Relaxed structures: P4/nmm AgLaOS(001) on P31c Si3N4(10-10)

8 cells of AgLaOS(001) on 3 of Si3N4(10-10), with [100] along [1-210]; the film is strained by +3.9% and −4.4% in the plane and +0.6% along its normal. The learned potential PET-MAD placed the film on the substrate, for up to three pairs of terminations. DFT then relaxed up to 6 Å on each side of the interface, with the rest of the substrate held and the rest of the film rigid, and the same atoms of each slab alone.

The interface (32 Ag, 32 La, 144 N, 32 O, 32 S and 108 Si atoms), relaxed in r2SCAN+rVV10:
380
Lattice="0 7.7442 0 -16.8408 0 0 0 0 51.2" pbc="T T F"
Si -11.271 0.753 6.722
Si -5.657 0.753 6.722
Si -0.043 0.753 6.722
N -15.243 1.053 6.864
N -9.63 1.053 6.864
N -4.016 1.053 6.864
N -14.652 3.832 6.999
N -9.039 3.832 6.999
N -3.425 3.832 6.999
N -12.565 1.631 7.194
N -6.952 1.631 7.194
N -1.338 1.631 7.194
N -16.761 6.882 7.213
N -11.148 6.882 7.213
N -5.534 6.882 7.213
Si -14.201 2.337 7.346
Si -8.588 2.337 7.346
Si -2.974 2.337 7.346
N -13.89 6.314 7.57
N -8.276 6.314 7.57
N -2.663 6.314 7.57
Si -15.16 7.311 7.824
Si -9.547 7.311 7.824
Si -3.933 7.311 7.824
Si -14.182 4.718 8.314
Si -8.569 4.718 8.314
Si -2.955 4.718 8.314
Si -12.386 6.425 8.333
Si -6.773 6.425 8.333
Si -1.159 6.425 8.333
Si -12.435 1.581 9.012
Si -6.821 1.581 9.012
Si -1.208 1.581 9.012
N -12.495 4.861 9.009
N -6.881 4.861 9.009
N -1.267 4.861 9.009
N -13.948 2.305 9.163
N -8.334 2.305 9.163
N -2.721 2.305 9.163
N -16.674 2.429 9.501
N -11.06 2.429 9.501
N -5.447 2.429 9.501
N -15.256 7.73 9.494
N -12.379 7.704 9.507
N -9.642 7.73 9.494
N -6.766 7.704 9.507
N -4.028 7.73 9.494
N -1.152 7.704 9.507
N -15.373 4.974 9.627
N -9.76 4.974 9.627
N -4.146 4.974 9.627
Si -11.258 4.106 9.939
Si -5.645 4.106 9.939
Si -0.031 4.106 9.939
Si -15.241 1.611 10.025
Si -9.627 1.611 10.025
Si -4.014 1.611 10.025
Si -15.224 6.413 10.577
Si -9.611 6.413 10.577
Si -3.997 6.413 10.577
Si -12.399 7.4 11.18
Si -6.785 7.4 11.18
Si -1.172 7.4 11.18
N -16.618 6.506 11.599
N -13.823 6.502 11.576
N -11.004 6.506 11.599
N -8.209 6.502 11.576
N -5.39 6.506 11.599
N -2.595 6.502 11.576
N -15.311 1.687 11.746
N -9.697 1.687 11.746
N -4.083 1.687 11.746
N -11.543 3.872 11.671
N -5.929 3.872 11.671
N -0.316 3.872 11.671
N -12.504 1.158 12.051
N -6.89 1.158 12.051
N -1.277 1.158 12.051
Si -11.228 2.301 12.322
Si -5.615 2.301 12.322
Si -0.001 2.301 12.322
Si -11.228 5.221 12.706
Si -5.615 5.221 12.706
Si -0.001 5.221 12.706
Si -14.035 1.349 12.871
Si -8.422 1.349 12.871
Si -2.808 1.349 12.871
Si -14.035 6.173 13.255
Si -8.422 6.173 13.255
Si -2.808 6.173 13.255
N -15.311 5.03 13.526
N -9.697 5.03 13.526
N -4.083 5.03 13.526
N -12.504 5.559 13.831
N -6.89 5.559 13.831
N -1.277 5.559 13.831
N -14.35 0 13.906
N -8.736 0 13.906
N -3.123 0 13.906
N -13.816 2.628 14.029
N -8.203 2.628 14.029
N -2.589 2.628 14.029
N -16.623 2.664 14.008
N -11.01 2.664 14.008
N -5.396 2.664 14.008
Si -15.2 3.558 14.442
Si -9.587 3.558 14.442
Si -3.973 3.558 14.442
Si -12.394 2.557 15.021
Si -6.78 2.557 15.021
Si -1.166 2.557 15.021
Si -14.035 0.222 15.592
Si -8.422 0.222 15.592
Si -2.808 0.222 15.592
Si -12.394 5.501 15.564
Si -6.78 5.501 15.564
Si -1.166 5.501 15.564
N -12.504 1.028 15.837
N -6.89 1.028 15.837
N -1.277 1.028 15.837
N -15.197 3.872 16.142
N -12.39 3.872 16.142
N -9.584 3.872 16.142
N -6.777 3.872 16.142
N -3.97 3.872 16.142
N -1.163 3.872 16.142
N -13.816 6.324 16.121
N -8.203 6.324 16.121
N -2.589 6.324 16.121
N -16.623 6.324 16.163
N -11.01 6.324 16.163
N -5.396 6.324 16.163
N -15.311 1.028 16.447
N -9.697 1.028 16.447
N -4.083 1.028 16.447
Si -11.228 0.222 16.692
Si -5.615 0.222 16.692
Si -0.001 0.222 16.692
Si -15.2 5.501 16.72
Si -9.587 5.501 16.72
Si -3.973 5.501 16.72
Si -15.2 2.557 17.263
Si -9.587 2.557 17.263
Si -3.973 2.557 17.263
Si -12.394 3.558 17.841
Si -6.78 3.558 17.841
Si -1.166 3.558 17.841
N -16.623 2.628 18.255
N -11.01 2.628 18.255
N -5.396 2.628 18.255
N -13.816 2.664 18.276
N -8.203 2.664 18.276
N -2.589 2.664 18.276
N -11.543 0 18.378
N -5.929 0 18.378
N -0.316 0 18.378
N -15.311 5.559 18.453
N -9.697 5.559 18.453
N -4.083 5.559 18.453
N -12.504 5.03 18.758
N -6.89 5.03 18.758
N -1.277 5.03 18.758
Si -11.228 6.173 19.029
Si -5.615 6.173 19.029
Si -0.001 6.173 19.029
Si -11.228 1.349 19.413
Si -5.615 1.349 19.413
Si -0.001 1.349 19.413
Si -14.035 5.221 19.578
Si -8.422 5.221 19.578
Si -2.808 5.221 19.578
Si -14.035 2.301 19.962
Si -8.422 2.301 19.962
Si -2.808 2.301 19.962
N -15.311 1.158 20.233
N -9.697 1.158 20.233
N -4.083 1.158 20.233
N -6.868 1.732 20.539
N -12.475 1.73 20.557
N -1.249 1.722 20.552
N -14.343 3.88 20.632
N -3.117 3.881 20.634
N -8.722 3.885 20.651
N -16.632 6.514 20.711
N -13.815 6.511 20.694
N -11.021 6.518 20.715
N -8.212 6.504 20.698
N -5.399 6.494 20.704
N -2.58 6.511 20.688
Si -15.208 7.411 21.119
Si -9.599 7.417 21.135
Si -3.978 7.401 21.107
Si -12.423 6.435 21.717
Si -6.806 6.408 21.692
Si -1.191 6.433 21.715
Si -12.417 1.639 22.294
Si -6.794 1.639 22.267
Si -1.169 1.633 22.286
Si -14.064 4.098 22.34
Si -2.84 4.105 22.345
Si -8.454 4.109 22.374
N -12.573 4.97 22.647
N -1.339 4.968 22.643
N -6.956 4.981 22.69
N -6.848 7.735 22.736
N -12.456 0.004 22.81
N -13.856 2.445 22.803
N -8.237 2.446 22.814
N -2.6 2.45 22.794
N -15.198 7.711 22.792
N -9.603 7.736 22.813
N -3.95 7.699 22.773
N -1.206 7.74 22.818
N -5.457 2.32 23.098
N -16.721 2.335 23.184
N -11.143 2.346 23.22
Si -3.929 1.561 23.327
N -15.302 4.867 23.26
N -9.688 4.876 23.33
N -4.069 4.895 23.268
Si -15.183 1.572 23.383
Si -9.594 1.607 23.396
Si -0.119 4.622 23.863
Si -11.387 4.658 23.914
Si -5.715 4.703 23.93
Si -15.204 6.442 23.961
Si -9.619 6.478 24.004
Si -3.962 6.463 23.974
Si -6.824 7.343 24.396
Si -12.458 7.343 24.495
Si -1.194 7.313 24.502
N -16.741 6.256 24.722
N -11.168 6.284 24.714
N -5.52 6.329 24.716
Si -5.663 2.239 24.894
Si -0.131 2.179 25.013
N -4.066 1.547 25.076
N -15.336 1.555 25.125
Si -11.423 2.229 25.05
N -13.991 6.807 25.102
N -2.738 6.811 25.104
N -8.383 6.952 25.108
N -6.822 1.081 25.236
N -9.73 1.668 25.165
N -11.909 3.799 25.305
N -6.025 3.785 25.305
N -0.537 3.759 25.259
N -12.54 1.016 25.497
N -1.253 0.994 25.512
Si -2.919 0.62 25.945
Si -8.393 0.878 25.886
Si -14.198 0.597 25.997
Ag -13.726 3.913 26.655
Ag -1.881 4.216 26.772
Ag -16.095 5.62 26.862
Ag -11.569 5.639 27.033
Ag -4.789 4.126 27.052
Ag -5.601 6.847 27.147
Ag -9.008 6.493 27.337
Ag -9.121 3.656 27.36
S -7.859 1.232 27.905
S -14.903 0.242 27.962
S -3.425 0.287 27.99
S -7.124 5.046 28.244
S -15.395 3.987 28.526
S -11.165 7.541 28.62
S -11.266 3.714 28.745
S -3.079 4.043 28.762
La -13.461 1.994 30.096
La -5.07 2.014 30.12
La -0.857 2.03 30.094
La -13.432 5.837 30.089
La -0.852 5.803 30.138
La -9.428 1.925 30.221
La -5.066 5.825 30.214
La -9.361 5.796 30.264
O -0.888 0.055 31.272
O -15.653 1.967 31.304
O -7.164 1.969 31.254
O -2.968 1.967 31.317
O -15.655 5.865 31.337
O -13.547 0.033 31.389
O -5.054 0.074 31.36
O -11.449 1.94 31.427
O -13.526 3.91 31.446
O -5.074 3.895 31.45
O -0.879 3.905 31.406
O -7.155 5.859 31.423
O -2.943 5.868 31.395
O -9.279 0.016 31.526
O -9.276 3.873 31.53
O -11.426 5.829 31.455
La -15.613 0.033 32.642
La -11.403 0.033 32.642
La -7.193 0.033 32.642
La -2.982 0.033 32.642
La -15.613 3.906 32.642
La -11.403 3.906 32.642
La -7.193 3.906 32.642
La -2.982 3.906 32.642
S -13.508 1.97 34.184
S -9.298 1.97 34.184
S -5.087 1.97 34.184
S -0.877 1.97 34.184
S -13.508 5.842 34.184
S -9.298 5.842 34.184
S -5.087 5.842 34.184
S -0.877 5.842 34.184
Ag -15.621 1.97 35.872
Ag -11.411 1.97 35.872
Ag -7.2 1.97 35.872
Ag -2.99 1.97 35.872
Ag -15.621 5.842 35.872
Ag -11.411 5.842 35.872
Ag -7.2 5.842 35.872
Ag -2.99 5.842 35.872
Ag -13.511 0.035 35.991
Ag -9.301 0.035 35.991
Ag -5.09 0.035 35.991
Ag -0.88 0.035 35.991
Ag -13.511 3.907 35.991
Ag -9.301 3.907 35.991
Ag -5.09 3.907 35.991
Ag -0.88 3.907 35.991
S -15.612 0.033 37.679
S -11.401 0.033 37.679
S -7.191 0.033 37.679
S -2.981 0.033 37.679
S -15.612 3.905 37.679
S -11.401 3.905 37.679
S -7.191 3.905 37.679
S -2.981 3.905 37.679
La -13.508 1.969 39.221
La -9.298 1.969 39.221
La -5.088 1.969 39.221
La -0.877 1.969 39.221
La -13.508 5.841 39.221
La -9.298 5.841 39.221
La -5.088 5.841 39.221
La -0.877 5.841 39.221
O -15.611 1.969 40.449
O -11.401 1.969 40.449
O -7.191 1.969 40.449
O -2.98 1.969 40.449
O -15.611 5.841 40.449
O -11.401 5.841 40.449
O -7.191 5.841 40.449
O -2.98 5.841 40.449
O -13.505 0.033 40.502
O -9.295 0.033 40.502
O -5.085 0.033 40.502
O -0.875 0.033 40.502
O -13.505 3.905 40.502
O -9.295 3.905 40.502
O -5.085 3.905 40.502
O -0.875 3.905 40.502
La -15.614 0.031 41.689
La -11.404 0.031 41.689
La -7.194 0.031 41.689
La -2.984 0.031 41.689
La -15.614 3.903 41.689
La -11.404 3.903 41.689
La -7.194 3.903 41.689
La -2.984 3.903 41.689
S -13.503 1.982 43.408
S -9.293 1.982 43.408
S -5.082 1.982 43.408
S -0.872 1.982 43.408
S -13.503 5.854 43.408
S -9.293 5.854 43.408
S -5.082 5.854 43.408
S -0.872 5.854 43.408
Ag -15.607 1.95 44.476
Ag -11.396 1.95 44.476
Ag -7.186 1.95 44.476
Ag -2.976 1.95 44.476
Ag -15.607 5.822 44.476
Ag -11.396 5.822 44.476
Ag -7.186 5.822 44.476
Ag -2.976 5.822 44.476

The strained slab of P4/nmm AgLaOS(001) alone (32 Ag, 32 La, 32 O and 32 S atoms), relaxed in r2SCAN+rVV10:
128
Lattice="0 7.7442 0 -16.8408 0 0 0 0 30.24" pbc="T T F"
Ag -12.776 6.292 6.493
Ag -4.374 6.306 6.491
Ag -15.431 2.224 6.77
Ag -7.006 2.231 6.769
Ag -8.853 7.601 6.809
Ag -0.432 7.591 6.811
Ag -11.074 3.686 7.058
Ag -2.649 3.691 7.061
S -13.414 3.881 7.076
S -4.989 3.885 7.075
S -8.74 3.898 7.199
S -0.315 3.9 7.2
S -14.962 7.645 7.481
S -6.542 7.649 7.478
S -11.087 7.689 7.717
S -2.666 7.681 7.722
La -13.297 1.81 9.378
La -9.129 1.845 9.434
La -4.876 1.81 9.377
La -0.708 1.844 9.433
La -9.146 5.729 9.439
La -0.726 5.729 9.441
La -13.339 5.722 9.464
La -4.917 5.722 9.464
O -15.428 1.856 10.565
O -11.222 1.861 10.596
O -7.008 1.856 10.565
O -2.801 1.861 10.595
O -15.44 5.702 10.595
O -11.231 5.695 10.617
O -7.02 5.702 10.594
O -2.811 5.695 10.619
O -13.333 3.759 10.688
O -9.13 3.78 10.72
O -4.912 3.759 10.688
O -0.71 3.779 10.72
O -13.322 7.667 10.751
O -9.107 7.657 10.759
O -4.902 7.667 10.751
O -0.687 7.657 10.76
La -15.435 3.778 11.905
La -11.225 3.778 11.905
La -7.015 3.778 11.905
La -2.805 3.778 11.905
La -15.435 7.65 11.905
La -11.225 7.65 11.905
La -7.015 7.65 11.905
La -2.805 7.65 11.905
S -13.33 1.843 13.447
S -9.12 1.843 13.447
S -4.91 1.843 13.447
S -0.7 1.843 13.447
S -13.33 5.715 13.447
S -9.12 5.715 13.447
S -4.91 5.715 13.447
S -0.7 5.715 13.447
Ag -15.443 1.842 15.135
Ag -11.233 1.842 15.135
Ag -7.023 1.842 15.135
Ag -2.812 1.842 15.135
Ag -15.443 5.715 15.135
Ag -11.233 5.715 15.135
Ag -7.023 5.715 15.135
Ag -2.812 5.715 15.135
Ag -13.333 3.78 15.254
Ag -9.123 3.78 15.254
Ag -4.913 3.78 15.254
Ag -0.703 3.78 15.254
Ag -13.333 7.652 15.254
Ag -9.123 7.652 15.254
Ag -4.913 7.652 15.254
Ag -0.703 7.652 15.254
S -15.434 3.777 16.943
S -11.224 3.777 16.943
S -7.013 3.777 16.943
S -2.803 3.777 16.943
S -15.434 7.649 16.943
S -11.224 7.649 16.943
S -7.013 7.649 16.943
S -2.803 7.649 16.943
La -13.33 1.841 18.484
La -9.12 1.841 18.484
La -4.91 1.841 18.484
La -0.7 1.841 18.484
La -13.33 5.713 18.484
La -9.12 5.713 18.484
La -4.91 5.713 18.484
La -0.7 5.713 18.484
O -15.433 1.841 19.712
O -11.223 1.841 19.712
O -7.013 1.841 19.712
O -2.803 1.841 19.712
O -15.433 5.713 19.712
O -11.223 5.713 19.712
O -7.013 5.713 19.712
O -2.803 5.713 19.712
O -13.328 3.777 19.766
O -9.117 3.777 19.766
O -4.907 3.777 19.766
O -0.697 3.777 19.766
O -13.328 7.649 19.766
O -9.117 7.649 19.766
O -4.907 7.649 19.766
O -0.697 7.649 19.766
La -15.437 3.775 20.952
La -11.226 3.775 20.952
La -7.016 3.775 20.952
La -2.806 3.775 20.952
La -15.437 7.647 20.952
La -11.226 7.647 20.952
La -7.016 7.647 20.952
La -2.806 7.647 20.952
S -13.325 1.854 22.671
S -9.115 1.854 22.671
S -4.905 1.854 22.671
S -0.695 1.854 22.671
S -13.325 5.726 22.671
S -9.115 5.726 22.671
S -4.905 5.726 22.671
S -0.695 5.726 22.671
Ag -15.429 1.823 23.739
Ag -11.219 1.823 23.739
Ag -7.009 1.823 23.739
Ag -2.798 1.823 23.739
Ag -15.429 5.695 23.739
Ag -11.219 5.695 23.739
Ag -7.009 5.695 23.739
Ag -2.798 5.695 23.739

The interface (32 Ag, 32 La, 144 N, 32 O, 32 S and 108 Si atoms), relaxed in r2SCAN+rVV10:
380
Lattice="0 7.7442 0 -16.8408 0 0 0 0 53.76" pbc="T T F"
N -15.998 6.242 7.342
N -10.384 6.242 7.342
N -4.771 6.242 7.342
N -15.323 1.291 7.525
N -9.709 1.291 7.525
N -4.096 1.291 7.525
N -14.057 3.973 7.923
N -8.443 3.973 7.923
N -2.829 3.973 7.923
Si -16.163 0.008 8.033
Si -10.549 0.008 8.033
Si -4.936 0.008 8.033
Si -15.002 5.329 8.225
Si -9.388 5.329 8.225
Si -3.775 5.329 8.225
Si -15.087 2.566 8.534
Si -9.474 2.566 8.534
Si -3.86 2.566 8.534
Si -12.681 3.574 9.192
Si -7.068 3.574 9.192
Si -1.454 3.574 9.192
N -16.703 2.799 9.43
N -11.09 2.799 9.43
N -5.476 2.799 9.43
N -11.396 0 9.575
N -5.782 0 9.575
N -0.168 0 9.575
N -13.826 2.407 9.732
N -8.212 2.407 9.732
N -2.599 2.407 9.732
N -15.297 5.553 9.899
N -9.683 5.553 9.899
N -4.07 5.553 9.899
N -12.568 5.07 10.097
N -6.954 5.07 10.097
N -1.34 5.07 10.097
Si -11.244 6.179 10.352
Si -5.631 6.179 10.352
Si -0.017 6.179 10.352
Si -11.261 1.431 10.62
Si -5.647 1.431 10.62
Si -0.034 1.431 10.62
Si -14.044 5.232 11.016
Si -8.431 5.232 11.016
Si -2.817 5.232 11.016
Si -14.056 2.238 11.382
Si -8.442 2.238 11.382
Si -2.828 2.238 11.382
N -15.398 1.181 11.594
N -9.785 1.181 11.594
N -4.171 1.181 11.594
N -12.493 1.651 11.881
N -6.88 1.651 11.881
N -1.266 1.651 11.881
N -14.347 3.848 11.986
N -8.733 3.848 11.986
N -3.12 3.848 11.986
N -16.66 6.541 12.04
N -11.046 6.541 12.04
N -5.433 6.541 12.04
N -13.847 6.516 12.135
N -8.233 6.516 12.135
N -2.62 6.516 12.135
Si -15.254 7.454 12.497
Si -9.64 7.454 12.497
Si -4.027 7.454 12.497
Si -12.394 6.429 13.082
Si -6.78 6.429 13.082
Si -1.166 6.429 13.082
Si -12.394 1.629 13.625
Si -6.78 1.629 13.625
Si -1.166 1.629 13.625
Si -14.035 4.094 13.654
Si -8.422 4.094 13.654
Si -2.808 4.094 13.654
N -12.504 4.9 13.898
N -6.89 4.9 13.898
N -1.277 4.9 13.898
N -15.197 0 14.203
N -12.39 0 14.203
N -9.584 0 14.203
N -6.777 0 14.203
N -3.97 0 14.203
N -1.163 0 14.203
N -16.623 2.452 14.224
N -13.816 2.452 14.182
N -11.01 2.452 14.224
N -8.203 2.452 14.182
N -5.396 2.452 14.224
N -2.589 2.452 14.182
N -15.311 4.9 14.508
N -9.697 4.9 14.508
N -4.083 4.9 14.508
Si -15.2 1.629 14.781
Si -9.587 1.629 14.781
Si -3.973 1.629 14.781
Si -11.228 4.094 14.753
Si -5.615 4.094 14.753
Si -0.001 4.094 14.753
Si -15.2 6.429 15.325
Si -9.587 6.429 15.325
Si -3.973 6.429 15.325
Si -12.394 7.431 15.903
Si -6.78 7.431 15.903
Si -1.166 7.431 15.903
N -16.623 6.5 16.316
N -13.816 6.536 16.337
N -11.01 6.5 16.316
N -8.203 6.536 16.337
N -5.396 6.5 16.316
N -2.589 6.536 16.337
N -11.543 3.872 16.439
N -5.929 3.872 16.439
N -0.316 3.872 16.439
N -15.311 1.687 16.514
N -9.697 1.687 16.514
N -4.083 1.687 16.514
N -12.504 1.158 16.819
N -6.89 1.158 16.819
N -1.277 1.158 16.819
Si -11.228 2.301 17.09
Si -5.615 2.301 17.09
Si -0.001 2.301 17.09
Si -11.228 5.221 17.474
Si -5.615 5.221 17.474
Si -0.001 5.221 17.474
Si -14.035 1.349 17.64
Si -8.422 1.349 17.64
Si -2.808 1.349 17.64
Si -14.035 6.173 18.023
Si -8.422 6.173 18.023
Si -2.808 6.173 18.023
N -15.311 5.03 18.294
N -9.697 5.03 18.294
N -4.083 5.03 18.294
N -12.504 5.559 18.599
N -6.89 5.559 18.599
N -1.277 5.559 18.599
N -14.35 0 18.674
N -8.736 0 18.674
N -3.123 0 18.674
N -13.816 2.628 18.797
N -8.203 2.628 18.797
N -2.589 2.628 18.797
N -16.623 2.664 18.776
N -11.01 2.664 18.776
N -5.396 2.664 18.776
Si -15.2 3.558 19.21
Si -9.587 3.558 19.21
Si -3.973 3.558 19.21
Si -12.394 2.557 19.789
Si -6.78 2.557 19.789
Si -1.166 2.557 19.789
Si -12.394 5.501 20.332
Si -6.78 5.501 20.332
Si -1.166 5.501 20.332
Si -14.035 0.222 20.36
Si -8.422 0.222 20.36
Si -2.808 0.222 20.36
N -12.504 1.028 20.605
N -6.89 1.028 20.605
N -1.277 1.028 20.605
N -15.197 3.872 20.91
N -12.39 3.872 20.91
N -9.584 3.872 20.91
N -6.777 3.872 20.91
N -3.97 3.872 20.91
N -1.163 3.872 20.91
N -16.623 6.324 20.931
N -13.816 6.324 20.889
N -11.01 6.324 20.931
N -8.203 6.324 20.889
N -5.396 6.324 20.931
N -2.589 6.324 20.889
N -15.311 1.028 21.215
N -9.697 1.028 21.215
N -4.083 1.028 21.215
Si -11.228 0.222 21.46
Si -5.615 0.222 21.46
Si -0.001 0.222 21.46
Si -15.2 5.501 21.488
Si -9.587 5.501 21.488
Si -3.973 5.501 21.488
Si -15.235 2.564 22.018
Si -4.001 2.564 22.005
Si -9.618 2.556 22.062
Si -12.404 3.565 22.609
Si -6.854 3.557 22.61
Si -1.203 3.599 22.621
N -16.666 2.645 23.003
N -5.448 2.621 22.964
N -13.851 2.7 23.016
N -2.631 2.69 23.021
N -11.046 2.612 23.057
N -8.271 2.686 23.13
N -5.952 7.702 23.112
N -0.335 7.739 23.14
N -4.077 5.539 23.187
N -15.317 5.559 23.215
N -11.489 7.739 23.179
N -9.651 5.51 23.272
N -12.482 5.038 23.509
N -6.95 5.016 23.504
N -1.31 5.06 23.578
Si -5.641 6.096 23.696
Si -16.835 6.181 23.831
Si -11.172 6.152 23.821
Si -5.671 1.336 24.071
Si -0.049 1.359 24.151
Si -11.267 1.349 24.253
Si -14.003 5.306 24.315
Si -2.855 5.314 24.398
Si -8.385 5.244 24.51
Si -14.114 2.345 24.67
Si -2.891 2.328 24.676
Si -8.435 2.348 24.847
N -15.379 1.222 24.966
N -4.174 1.193 24.968
N -9.748 1.224 25.151
N -6.888 1.636 25.233
N -1.348 1.738 25.246
N -12.626 1.716 25.32
N -5.359 6.256 25.336
N -14.337 3.936 25.376
N -3.173 3.9 25.386
N -13.744 6.624 25.374
N -10.929 6.436 25.508
N -16.6 6.537 25.5
N -8.121 6.636 25.585
N -2.68 6.634 25.565
N -8.488 3.887 25.677
Si -4.215 7.423 25.85
Si -15.153 7.493 25.936
Si -9.596 7.448 26.056
Si -12.365 6.509 26.486
Si -6.596 6.475 26.51
Si -1.165 6.486 26.55
Si -6.273 1.567 26.821
Si -1.494 1.456 26.933
Si -2.453 3.927 26.926
Si -13.662 3.978 26.923
Si -12.98 1.286 26.995
N -5.493 0.095 27.138
Si -7.802 3.963 27.397
N -1.386 5.053 27.391
N -12.005 0.082 27.504
N -12.724 5.187 27.454
N -0.957 0.07 27.564
N -2.513 2.469 27.696
N -6.864 5.342 27.672
N -13.65 2.572 27.768
N -6.805 2.657 27.855
Ag -15.155 0.105 28.331
Ag -10.236 0.011 28.609
Ag -11.146 4.572 28.671
Ag -5.29 4.697 28.98
Ag -15.245 2.905 29.112
S -9.151 3.519 29.092
Ag -1.503 4.306 29.546
Ag -5.976 7.657 29.516
Ag -1.7 7.684 29.628
S -8.337 7.681 30.123
S -16.117 0.172 30.59
S -11.805 0.127 30.694
S -3.808 0.124 30.698
S -3.741 4.077 30.651
S -16.275 4.073 30.835
S -11.954 4.034 30.871
La -9.931 2.026 32.144
La -14.082 5.966 32.137
La -14.08 2.052 32.184
La -5.568 2.066 32.199
La -1.433 2.088 32.194
La -9.948 5.968 32.177
La -5.583 5.954 32.254
La -1.454 5.952 32.272
O -7.745 2.073 33.289
O -7.751 5.939 33.34
O -16.193 2.066 33.441
O -11.985 2.073 33.42
O -3.559 2.082 33.422
O -16.198 5.955 33.442
O -14.082 0.133 33.475
O -9.858 0.138 33.521
O -5.663 0.151 33.506
O -1.463 0.161 33.486
O -14.078 4.015 33.453
O -9.847 3.994 33.473
O -5.666 3.997 33.483
O -1.472 3.998 33.508
O -3.558 5.948 33.478
O -11.992 5.951 33.454
La -16.186 0.139 34.683
La -11.976 0.139 34.683
La -7.766 0.139 34.683
La -3.556 0.139 34.683
La -16.186 4.011 34.683
La -11.976 4.011 34.683
La -7.766 4.011 34.683
La -3.556 4.011 34.683
S -14.081 2.075 36.225
S -9.871 2.075 36.225
S -5.661 2.075 36.225
S -1.45 2.075 36.225
S -14.081 5.947 36.225
S -9.871 5.947 36.225
S -5.661 5.947 36.225
S -1.45 5.947 36.225
Ag -16.194 2.075 37.913
Ag -11.984 2.075 37.913
Ag -7.773 2.075 37.913
Ag -3.563 2.075 37.913
Ag -16.194 5.947 37.913
Ag -11.984 5.947 37.913
Ag -7.773 5.947 37.913
Ag -3.563 5.947 37.913
Ag -14.084 0.14 38.032
Ag -9.874 0.14 38.032
Ag -5.664 0.14 38.032
Ag -1.453 0.14 38.032
Ag -14.084 4.013 38.032
Ag -9.874 4.013 38.032
Ag -5.664 4.013 38.032
Ag -1.453 4.013 38.032
S -16.185 0.138 39.72
S -11.974 0.138 39.72
S -7.764 0.138 39.72
S -3.554 0.138 39.72
S -16.185 4.01 39.72
S -11.974 4.01 39.72
S -7.764 4.01 39.72
S -3.554 4.01 39.72
La -14.081 2.074 41.261
La -9.871 2.074 41.261
La -5.661 2.074 41.261
La -1.45 2.074 41.261
La -14.081 5.946 41.261
La -9.871 5.946 41.261
La -5.661 5.946 41.261
La -1.45 5.946 41.261
O -14.079 0.138 42.543
O -9.868 0.138 42.543
O -5.658 0.138 42.543
O -1.448 0.138 42.543
O -16.184 2.074 42.49
O -11.974 2.074 42.49
O -7.764 2.074 42.49
O -3.554 2.074 42.49
O -14.079 4.01 42.543
O -9.868 4.01 42.543
O -5.658 4.01 42.543
O -1.448 4.01 42.543
O -16.184 5.946 42.49
O -11.974 5.946 42.49
O -7.764 5.946 42.49
O -3.554 5.946 42.49
La -16.187 0.136 43.73
La -11.977 0.136 43.73
La -7.767 0.136 43.73
La -3.557 0.136 43.73
La -16.187 4.008 43.73
La -11.977 4.008 43.73
La -7.767 4.008 43.73
La -3.557 4.008 43.73
S -14.076 2.087 45.449
S -9.866 2.087 45.449
S -5.656 2.087 45.449
S -1.445 2.087 45.449
S -14.076 5.959 45.449
S -9.866 5.959 45.449
S -5.656 5.959 45.449
S -1.445 5.959 45.449
Ag -16.18 2.055 46.516
Ag -11.97 2.055 46.516
Ag -7.759 2.055 46.516
Ag -3.549 2.055 46.516
Ag -16.18 5.928 46.516
Ag -11.97 5.928 46.516
Ag -7.759 5.928 46.516
Ag -3.549 5.928 46.516
